Relaxed surfaces of YRuSi2 (Cmcm)

Miller indices refer to the conventional cell with roughly a = 4.1 Å, b = 16.8 Å, c = 4.0 Å. A slab's termination, or an adsorbate's site, needn't be the most stable one. Unless it was free, the lattice is the bulk crystal's, which may come from another functional.

A (010) slab (8 Ru, 16 Si and 8 Y atoms), relaxed in r2SCAN with the first 16 atoms held:
32
Lattice="5.8677 0 0 0.0072 5.8677 0 0 0 31.6809" pbc="T T F"
Si 5.137 2.2 12.359
Si 2.207 5.134 12.359
Ru 3.668 0.733 13.441
Ru 0.738 3.667 13.441
Ru 0.734 0.733 13.49
Ru 3.672 3.667 13.49
Si 2.203 2.2 14.572
Si 5.141 5.134 14.572
Y 5.137 2.2 15.84
Y 2.207 5.134 15.84
Si 2.203 2.2 17.003
Si 5.141 5.134 17.003
Si 0.734 0.733 18.118
Si 3.672 3.667 18.118
Y 3.668 0.733 19.281
Y 0.738 3.667 19.281
Y 3.672 3.667 8.019
Si 3.668 0.733 8.658
Si 0.738 3.667 8.658
Si 5.22 2.117 9.927
Si 2.123 5.218 9.927
Y 2.22 2.217 11.09
Y 5.124 5.118 11.09
Si 0.734 0.733 20.499
Si 3.672 3.667 20.573
Ru 2.178 2.175 21.657
Ru 5.16 2.177 21.68
Ru 2.183 5.157 21.68
Ru 5.166 5.159 21.657
Si 3.668 0.733 22.786
Si 0.738 3.667 22.786
Y 3.672 3.667 23.625

A (010) slab (4 Ru, 8 Si and 4 Y atoms), relaxed in r2SCAN with the first 7 atoms held:
16
Lattice="4.1465 0 0 0 4.1516 0 0 0 30.5183" pbc="T T F"
Ru 0 1.038 12.279
Ru 2.073 3.114 12.327
Si 2.073 1.038 13.409
Y 0 3.114 14.678
Si 2.073 1.038 15.84
Si 2.073 3.114 16.956
Y 0 1.038 18.118
Si 0 1.038 7.507
Si 0 3.114 8.731
Y 2.073 1.038 9.941
Si 0 3.114 11.167
Si 2.073 3.114 19.375
Ru 2.073 1.038 20.516
Ru 0 3.114 20.539
Si 0 1.038 21.732
Y 2.073 3.114 22.552

A (061) slab (10 Ru, 20 Si and 10 Y atoms), relaxed in r2SCAN:
40
Lattice="4.1465 0 0 2.0733 14.9066 0 0 0 25.6053" pbc="T T F"
Ru 4.146 5.908 7.731
Si 4.146 3.579 7.843
Si 2.074 13.499 8.123
Y 2.073 0.861 8.164
Si 2.073 11.1 8.273
Si 2.073 6.554 8.556
Y 4.146 8.871 8.737
Ru 2.073 4.165 8.764
Ru 4.147 2.312 9.801
Si 2.073 14.835 10.143
Y 4.147 12.495 10.182
Si 2.074 10.2 10.467
Y 4.147 5.457 10.664
Si 2.072 7.839 10.664
Si 2.073 2.987 10.78
Ru 2.073 0.663 11.073
Ru 2.073 13.828 12.236
Si 2.073 11.501 12.461
Y 4.146 9.046 12.625
Si 2.073 4.354 12.821
Si 2.073 6.71 12.785
Y 4.147 2.018 12.98
Si 4.147 14.469 13.144
Ru 4.146 12.142 13.369
Ru 2.073 10.401 14.533
Si 2.073 8.076 14.826
Si 2.075 3.224 14.941
Y 4.146 5.607 14.941
Si 2.073 0.863 15.138
Y 2.073 13.475 15.423
Si 4.146 11.135 15.462
Ru 4.147 8.751 15.804
Ru 2.073 6.899 16.842
Y 4.147 2.193 16.868
Si 2.073 4.509 17.049
Si 4.146 14.87 17.333
Y 2.073 10.203 17.441
Si 4.146 12.471 17.482
Si 4.147 7.484 17.763
Ru 4.147 5.155 17.875

A (150) slab (8 Ru, 16 Si and 8 Y atoms), relaxed in r2SCAN:
32
Lattice="4.1516 0 0 0 13.2115 0 0 0 24.2594" pbc="T T F"
Ru 3.114 10.597 7.732
Si 1.038 5.41 7.815
Si 3.114 12.935 8
Y 3.114 7.59 8.412
Y 1.038 2.254 8.515
Si 1.038 9.916 8.482
Si 3.114 4.565 8.661
Ru 1.038 12.289 8.84
Ru 3.114 0.736 10.115
Si 1.038 8.477 10.457
Si 3.114 3.099 10.603
Y 3.114 10.835 10.66
Si 1.038 0.042 10.997
Y 1.038 5.456 11.008
Ru 1.038 2.383 11.432
Si 3.114 7.796 11.354
Ru 3.114 3.926 12.828
Si 1.038 11.725 12.905
Y 3.114 0.854 13.252
Si 3.114 6.267 13.262
Y 1.038 8.686 13.6
Si 1.038 3.21 13.656
Si 3.114 11.044 13.803
Ru 1.038 5.574 14.144
Ru 3.114 7.233 15.419
Si 1.038 1.744 15.598
Y 3.114 4.055 15.745
Si 3.114 9.605 15.777
Y 1.038 11.931 15.847
Si 1.038 6.586 16.259
Si 3.114 0.9 16.445
Ru 1.038 8.924 16.527

A (041) slab (8 Ru, 16 Si and 8 Y atoms), relaxed in r2SCAN:
32
Lattice="4.1465 0 0 2.0733 11.6631 0 0 0 26.2981" pbc="T T F"
Si 4.147 4.282 7.803
Ru 4.147 10.857 8.099
Y 2.073 2.25 8.536
Si 4.147 8.582 8.642
Si 2.073 11.622 8.806
Y 2.073 6.053 9.239
Ru 2.073 9.332 9.421
Si 4.147 3.838 10.042
Si 4.147 1.579 10.666
Ru 4.147 7.78 10.841
Y 4.147 10.948 11.075
Si 2.073 8.605 11.638
Si 4.147 5.561 11.656
Y 2.073 3.222 12.319
Ru 2.073 6.391 12.385
Si 4.147 1 12.941
Si 2.073 10.344 13.357
Ru 4.147 4.953 13.913
Y 4.147 8.122 13.979
Si 2.073 5.783 14.642
Si 4.147 2.739 14.66
Y 2.073 0.396 15.223
Ru 2.073 3.564 15.457
Si 2.073 9.766 15.632
Si 2.073 7.507 16.256
Ru 4.147 2.013 16.877
Y 4.147 5.291 17.059
Si 2.073 11.386 17.492
Si 2.073 2.762 17.656
Y 4.147 9.094 17.762
Ru 2.073 0.487 18.199
Si 2.073 7.062 18.495

A (010) slab (12 Ru, 24 Si and 12 Y atoms), relaxed in r2SCAN:
48
Lattice="4.1465 0 0 0 12.4548 0 0 0 32.796" pbc="T T F"
Si 0 1.038 7.703
Si 0 3.054 8.814
Si 0 11.476 8.814
Y 2.073 1.038 9.976
Y 2.073 4.943 10.017
Y 2.073 9.587 10.017
Si 0 7.265 11.042
Si 0 3.047 11.234
Si 0 11.484 11.234
Ru 0 5.196 12.211
Ru 2.073 7.265 12.168
Ru 0 9.335 12.211
Ru 0 1.038 12.41
Ru 2.073 3.108 12.395
Ru 2.073 11.422 12.395
Si 2.073 5.236 13.361
Si 2.073 9.295 13.361
Si 2.073 1.038 13.505
Y 0 7.265 14.633
Y 0 3.144 14.688
Y 0 11.386 14.688
Si 2.073 5.191 15.801
Si 2.073 9.34 15.801
Si 2.073 1.038 15.892
Si 2.073 7.265 16.904
Si 2.073 3.112 16.995
Si 2.073 11.418 16.995
Y 0 5.159 18.108
Y 0 9.372 18.108
Y 0 1.038 18.163
Si 2.073 7.265 19.291
Si 2.073 3.068 19.435
Si 2.073 11.463 19.435
Ru 2.073 5.195 20.401
Ru 0 7.265 20.386
Ru 2.073 9.336 20.401
Ru 2.073 1.038 20.628
Ru 0 3.107 20.585
Ru 0 11.423 20.585
Si 0 5.257 21.562
Si 0 9.274 21.562
Si 0 1.038 21.754
Y 2.073 3.36 22.779
Y 2.073 7.265 22.82
Y 2.073 11.171 22.779
Si 0 5.249 23.982
Si 0 9.282 23.982
Si 0 7.265 25.093
